Relaxed structures from a DFT study of gaseous GaH3(OH2); name: aquatrihydridogallium

They can include metastable forms and fragments. An ion may have rearranged or come apart. Learned potentials proposed many of the starting structures.

The neutral form of GaH3(OH2) (1 Ga, 5 H and 1 O atoms, singlet), relaxed in ωB97X-D3(BJ):
7
pbc="F F F"
Ga -0.803 0.247 -0.496
H -0.975 -0.75 -1.693
H -0.188 1.676 -0.763
H -1.663 0.042 0.81
O 1.046 -0.555 0.402
H 1.713 0.141 0.422
H 0.87 -0.801 1.317

The cation of GaH3(OH2) (1 Ga, 5 H and 1 O atoms, charge +1, doublet), relaxed in ωB97X-D3(BJ):
7
pbc="F F F"
Ga -0.706 0.497 -0.218
H -1.451 -0.81 -0.9
H -0.443 1.961 -0.547
H -1.675 -0.392 0.782
O 1.088 -0.282 0.215
H 1.914 0.222 0.197
H 1.273 -1.197 0.471

The anion of GaH3(OH2) (1 Ga, 5 H and 1 O atoms, charge -1, doublet), relaxed in ωB97X-D3(BJ):
7
pbc="F F F"
Ga -1.195 0.386 -0.763
H -1.602 -0.446 -2.082
H 0.261 1.097 -0.918
H -1.22 -0.543 0.573
O 1.58 -0.237 1.309
H 1.496 0.338 0.534
H 0.681 -0.596 1.347
